Relaxed crystal structures

YCo3Ag3 (I4/mmm), relaxed in r2SCAN:
{"group": "I4/mmm", "cell": {"a": 3.994, "c": 29.051}, "sites": [["Y", "4e", 0, 0, 0.1669], ["Co", "4d", 0, 0.5, 0.25], ["Co", "4e", 0, 0, 0.2906], ["Co", "4e", 0, 0, 0.3659], ["Ag", "2a", 0, 0, 0], ["Ag", "2b", 0, 0, 0.5], ["Ag", "8g", 0, 0.5, 0.0737]]}

YAg3 (P4/mmm), no spin, relaxed in r2SCAN:
{"group": "P4/mmm", "cell": {"a": 3.558, "c": 6.467}, "sites": [["Y", "1a", 0, 0, 0], ["Ag", "2h", 0.5, 0.5, 0.2792], ["Ag", "1b", 0, 0, 0.5]]}

YAg3 (I4/mmm), no spin, relaxed in r2SCAN:
{"group": "I4/mmm", "cell": {"a": 4.432, "c": 8.199}, "sites": [["Y", "2a", 0, 0, 0], ["Ag", "2b", 0, 0, 0.5], ["Ag", "4d", 0, 0.5, 0.25]]}

YAg3 (Pmmn), no spin, relaxed in r2SCAN:
{"group": "Pmmn", "origin": 2, "cell": {"a": 6.17, "b": 5.001, "c": 5.204}, "sites": [["Y", "2a", 0.25, 0.25, 0.6523], ["Ag", "2b", 0.25, 0.75, 0.3149], ["Ag", "4f", -0.0057, 0.25, 0.1583]]}

YCo3Ag3 (P21/m), relaxed in r2SCAN:
{"group": "P2_1/m", "cell": {"a": 5.09, "b": 5.027, "c": 44.436, "beta": 89.46}, "sites": [["Y", "2e", 0.3994, 0.25, 0.0509], ["Y", "2e", 0.0805, 0.75, 0.1198], ["Y", "2e", 0.3874, 0.25, 0.1897], ["Y", "2e", 0.0671, 0.75, 0.2603], ["Y", "2e", 0.3778, 0.25, 0.3302], ["Ag", "2e", 0.0594, 0.75, 0.0505], ["Ag", "2e", 0.4216, 0.25, 0.1202], ["Ag", "2e", 0.047, 0.75, 0.19], ["Ag", "2e", 0.4066, 0.25, 0.2592], ["Ag", "2e", 0.0113, 0.75, 0.3335], ["Ag", "2e", 0.9011, 0.25, 0.0134], ["Ag", "2e", 0.5871, 0.75, 0.0175], ["Ag", "2e", 0.901, 0.25, 0.0858], ["Ag", "2e", 0.5772, 0.75, 0.0842], ["Ag", "2e", 0.8966, 0.25, 0.1536], ["Ag", "2e", 0.5725, 0.75, 0.1561], ["Ag", "2e", 0.8905, 0.25, 0.2255], ["Ag", "2e", 0.5659, 0.75, 0.2242], ["Ag", "2e", 0.8845, 0.25, 0.2923], ["Ag", "2e", 0.5624, 0.75, 0.2943], ["Co", "2e", 0.5175, 0.75, 0.354], ["Co", "4f", 0.246, -0.0018, 0.3857], ["Co", "4f", 0.7758, 0.0121, 0.3841], ["Co", "2e", 0.0066, 0.25, 0.4241], ["Co", "2e", 0.5089, 0.25, 0.4217], ["Co", "2e", -0.0007, 0.75, 0.4238], ["Co", "2e", 0.5131, 0.75, 0.4217], ["Co", "4f", 0.2566, -0.0009, 0.4612], ["Co", "4f", 0.7497, 0.0001, 0.4616], ["Co", "2e", 0.0008, 0.25, 0.5], ["Co", "2e", 0.4998, 0.25, 0.4999]]}

YCo3Ag3 (P4/nmm), relaxed in r2SCAN:
{"group": "P4/nmm", "origin": 2, "cell": {"a": 3.552, "c": 90.265}, "sites": [["Co", "2c", 0.25, 0.25, 0], ["Co", "4f", 0.75, 0.25, 0.0192], ["Co", "2c", 0.25, 0.25, 0.0384], ["Co", "2c", 0.75, 0.75, 0.0384], ["Co", "4f", 0.75, 0.25, 0.0576], ["Co", "2c", 0.25, 0.25, 0.0767], ["Co", "2c", 0.75, 0.75, 0.0767], ["Co", "4f", 0.75, 0.25, 0.096], ["Co", "2c", 0.25, 0.25, 0.115], ["Co", "2c", 0.75, 0.75, 0.1147], ["Co", "4f", 0.75, 0.25, 0.1342], ["Y", "2c", 0.25, 0.25, 0.1595], ["Ag", "2c", 0.75, 0.75, 0.1805], ["Ag", "2c", 0.25, 0.25, 0.1958], ["Y", "2c", 0.75, 0.75, 0.2156], ["Ag", "2c", 0.25, 0.25, 0.2348], ["Ag", "2c", 0.75, 0.75, 0.2505], ["Y", "2c", 0.25, 0.25, 0.2698], ["Ag", "2c", 0.75, 0.75, 0.2889], ["Ag", "2c", 0.25, 0.25, 0.3046], ["Y", "2c", 0.75, 0.75, 0.3238], ["Ag", "2c", 0.25, 0.25, 0.3429], ["Ag", "2c", 0.75, 0.75, 0.3585], ["Y", "2c", 0.25, 0.25, 0.3777], ["Ag", "2c", 0.75, 0.75, 0.397], ["Ag", "2c", 0.25, 0.25, 0.4127], ["Ag", "2c", 0.75, 0.75, 0.4287], ["Ag", "2c", 0.25, 0.25, 0.4446], ["Ag", "2c", 0.75, 0.75, 0.4603], ["Ag", "2c", 0.25, 0.25, 0.4763], ["Ag", "2c", 0.75, 0.75, 0.492]]}

YCo3Ag3 (Cmcm), relaxed in r2SCAN:
{"group": "Cmcm", "cell": {"a": 3.596, "b": 175.766, "c": 3.59}, "sites": [["Co", "4c", 0, 0.0049, 0.25], ["Co", "4c", 0.5, 0.0049, 0.75], ["Co", "4c", 0, 0.0145, 0.75], ["Co", "4c", 0.5, 0.0146, 0.25], ["Co", "4c", 0, 0.0243, 0.25], ["Co", "4c", 0.5, 0.0243, 0.75], ["Co", "4c", 0, 0.0339, 0.75], ["Co", "4c", 0.5, 0.034, 0.25], ["Co", "4c", 0, 0.0437, 0.25], ["Co", "4c", 0.5, 0.0437, 0.75], ["Co", "4c", 0, 0.0533, 0.75], ["Co", "4c", 0.5, 0.0534, 0.25], ["Co", "4c", 0, 0.0628, 0.25], ["Co", "4c", 0.5, 0.0629, 0.75], ["Co", "4c", 0, 0.0716, 0.75], ["Y", "4c", 0.5, 0.0782, 0.25], ["Ag", "4c", 0, 0.0883, 0.75], ["Ag", "4c", 0.5, 0.0964, 0.25], ["Y", "4c", 0, 0.106, 0.75], ["Ag", "4c", 0.5, 0.1155, 0.25], ["Ag", "4c", 0, 0.1237, 0.75], ["Y", "4c", 0.5, 0.1332, 0.25], ["Ag", "4c", 0, 0.1428, 0.75], ["Ag", "4c", 0.5, 0.1509, 0.25], ["Y", "4c", 0, 0.1605, 0.75], ["Ag", "4c", 0.5, 0.1701, 0.25], ["Ag", "4c", 0, 0.1781, 0.75], ["Y", "4c", 0.5, 0.1878, 0.25], ["Ag", "4c", 0, 0.1975, 0.75], ["Ag", "4c", 0.5, 0.2056, 0.25], ["Ag", "4c", 0, 0.2137, 0.75], ["Ag", "4c", 0.5, 0.2218, 0.25], ["Ag", "4c", 0, 0.2298, 0.75], ["Ag", "4c", 0.5, 0.2379, 0.25], ["Ag", "4c", 0, 0.2459, 0.75]]}

YCo3Ag3 (Cmcm), relaxed in r2SCAN:
{"group": "Cmcm", "cell": {"a": 3.598, "b": 105.389, "c": 3.602}, "sites": [["Y", "4c", 0, 0.0816, 0.25], ["Y", "4c", 0, 0.1732, 0.25], ["Y", "4c", 0, 0.3723, 0.25], ["Co", "4c", 0, 0.0081, 0.25], ["Co", "4c", 0, 0.0404, 0.25], ["Co", "4c", 0, 0.4295, 0.25], ["Co", "4c", 0, 0.4599, 0.25], ["Co", "4c", 0, 0.492, 0.25], ["Co", "4c", 0, 0.5242, 0.25], ["Co", "4c", 0, 0.5561, 0.25], ["Co", "4c", 0, 0.9439, 0.25], ["Co", "4c", 0, 0.9758, 0.25], ["Ag", "4c", 0, 0.1118, 0.25], ["Ag", "4c", 0, 0.1437, 0.25], ["Ag", "4c", 0, 0.2029, 0.25], ["Ag", "4c", 0, 0.2299, 0.25], ["Ag", "4c", 0, 0.2568, 0.25], ["Ag", "4c", 0, 0.2837, 0.25], ["Ag", "4c", 0, 0.3106, 0.25], ["Ag", "4c", 0, 0.3428, 0.25], ["Ag", "4c", 0, 0.4017, 0.25]]}
